Relaxed surfaces of SrWO4 (I41/a)

Miller indices refer to the conventional cell with roughly a = 5.4 Å, c = 11.9 Å. A slab's termination, or an adsorbate's site, needn't be the most stable one. Unless it was free, the lattice is the bulk crystal's, which may come from another functional.

A (001) slab (16 O, 4 Sr and 4 W atoms), relaxed in r2SCAN:
24
Lattice="5.4357 0 0 0 5.4357 0 0 0 26.3069" pbc="T T F"
O 0.85 0.19 7.772
O 4.586 2.528 7.772
Sr 2.718 4.077 8.731
W 0 1.359 8.782
O 4.147 0.48 9.704
O 1.289 2.238 9.704
O 4.157 3.262 10.672
O 1.278 4.892 10.672
W 0 4.077 11.63
Sr 2.718 1.359 11.671
O 0.767 2.819 12.633
O 4.669 5.335 12.633
O 3.484 2.819 13.674
O 1.951 5.335 13.674
Sr 0 1.359 14.636
W 2.718 4.077 14.677
O 1.439 3.262 15.635
O 3.996 4.892 15.635
O 1.429 0.48 16.603
O 4.007 2.238 16.603
W 2.718 1.359 17.525
Sr 0 4.077 17.576
O 3.568 0.19 18.535
O 1.868 2.528 18.535

A (112) slab (32 O, 8 Sr and 8 W atoms), relaxed in r2SCAN:
48
Lattice="7.0888 0 0 0 7.6873 0 0 0 28.5909" pbc="T T F"
O 3.639 0.76 7.766
O 6.872 0.427 8.64
O 1.964 6.26 8.863
O 6.403 5.199 9.095
W 3.849 1.028 9.447
W 0.344 6.648 9.448
Sr 0.2 2.773 9.522
O 4.848 2.538 9.594
Sr 3.934 4.946 9.568
O 2.24 1.455 10.138
O 4.518 7.236 10.266
O 1.727 4.356 10.928
O 0.365 6.994 11.219
O 4.704 4.357 11.869
O 6.907 2.499 11.997
O 4.281 1.467 12.432
Sr 1.778 0.941 12.649
W 5.31 2.896 12.699
W 1.75 4.786 12.664
Sr 5.327 6.755 12.673
O 2.783 6.228 12.873
O 0.139 5.124 13.366
O 2.402 3.368 13.532
O 6.74 0.621 14.139
O 5.353 3.223 14.451
O 2.603 0.475 15.059
O 4.865 6.407 15.225
O 2.221 5.303 15.718
W 6.783 0.948 15.892
Sr 3.227 2.902 15.942
Sr 6.766 4.776 15.918
W 3.255 6.745 15.927
O 0.724 2.377 16.159
O 5.187 1.345 16.594
O 0.301 7.174 16.722
O 4.64 4.537 17.372
O 3.278 7.175 17.663
O 0.486 4.295 18.325
O 2.765 2.389 18.453
O 0.157 1.306 18.997
Sr 1.071 6.585 19.023
Sr 4.804 1.07 19.069
W 1.155 2.815 19.144
W 4.661 4.883 19.143
O 5.69 6.332 19.496
O 3.04 5.271 19.728
O 5.222 3.417 19.951
O 1.365 3.083 20.825

A (114) slab (40 O, 10 Sr and 10 W atoms), relaxed in r2SCAN:
60
Lattice="7.6873 0 0 3.8436 9.7248 0 0 0 29.3262" pbc="T T F"
O 7.658 4.773 7.825
W 6.959 4.621 9.403
Sr 2.893 4.762 9.453
O 5.336 5.482 9.569
O 7.332 7.715 9.562
O 6.71 2.896 9.667
O 10.277 7.229 9.88
O 3.016 2.352 10.077
O 5.182 0.036 10.529
O 8.326 5.118 10.492
Sr 4.997 7.824 10.506
W 8.772 8.021 10.541
W 2.787 1.724 11.707
O 6.179 9.714 11.686
Sr 6.593 1.655 11.785
O 3.399 4.72 11.893
O 8.38 7.512 12.226
O 1.346 2.568 12.34
O 6.233 4.126 12.342
O 11.028 8.863 12.365
O 4.252 1.97 12.726
O 5.242 6.747 12.75
W 4.819 5.017 12.934
Sr 8.651 5.027 12.931
W 10.624 8.338 14.022
Sr 6.775 8.407 14.021
O 2.62 6.579 14.135
O 7.154 1.668 14.304
O 4.469 4.448 14.592
O 9.175 9.235 14.571
O 7.062 5.887 14.734
O 2.355 1.1 14.756
O 4.377 8.667 15.022
O 8.91 3.756 15.191
Sr 4.756 1.927 15.305
W 0.907 1.997 15.304
Sr 2.88 5.308 16.395
W 6.712 5.318 16.392
O 6.289 3.587 16.576
O 7.279 8.365 16.6
O 8.191 1.471 16.961
O 5.298 6.209 16.984
O 10.185 7.766 16.986
O 3.151 2.823 17.1
O 8.132 5.614 17.434
Sr 4.938 8.68 17.541
O 5.352 0.621 17.64
W 8.744 8.611 17.619
O 2.506 0.574 18.797
W 2.759 2.313 18.786
Sr 6.534 2.511 18.821
O 3.205 5.217 18.834
O 8.514 7.983 19.249
O 1.254 3.105 19.446
O 4.821 7.439 19.659
O 4.199 2.62 19.764
O 6.195 4.853 19.758
Sr 8.638 5.573 19.874
W 4.572 5.714 19.923
O 3.873 5.561 21.501

A (001) slab (24 O, 6 Sr and 6 W atoms), relaxed in r2SCAN with the first 16 atoms held:
36
Lattice="5.4357 0 0 0 5.4357 0 0 0 32.2632" pbc="T T F"
O 0.773 2.802 12.651
O 4.663 5.351 12.651
O 3.49 2.802 13.656
O 1.945 5.351 13.656
Sr 0 1.359 14.643
W 2.718 4.077 14.643
O 1.443 3.304 15.629
O 3.993 4.849 15.629
O 1.443 0.586 16.634
O 3.993 2.131 16.634
W 2.718 1.359 17.621
Sr 0 4.077 17.621
O 3.49 0.084 18.607
O 1.945 2.634 18.607
O 0.773 0.084 19.613
O 4.663 2.634 19.613
O 0.847 0.183 7.774
O 4.589 2.534 7.774
Sr 2.718 4.077 8.739
W 0 1.359 8.78
O 4.143 0.489 9.702
O 1.293 2.229 9.702
O 4.165 3.274 10.691
O 1.271 4.879 10.691
Sr 2.718 1.359 11.67
W 0 4.077 11.663
W 0 1.359 20.6
Sr 2.718 4.077 20.593
O 4.165 0.556 21.572
O 1.271 2.162 21.572
O 4.143 3.207 22.561
O 1.293 4.947 22.561
Sr 2.718 1.359 23.524
W 0 4.077 23.483
O 0.847 2.901 24.489
O 4.589 5.252 24.489
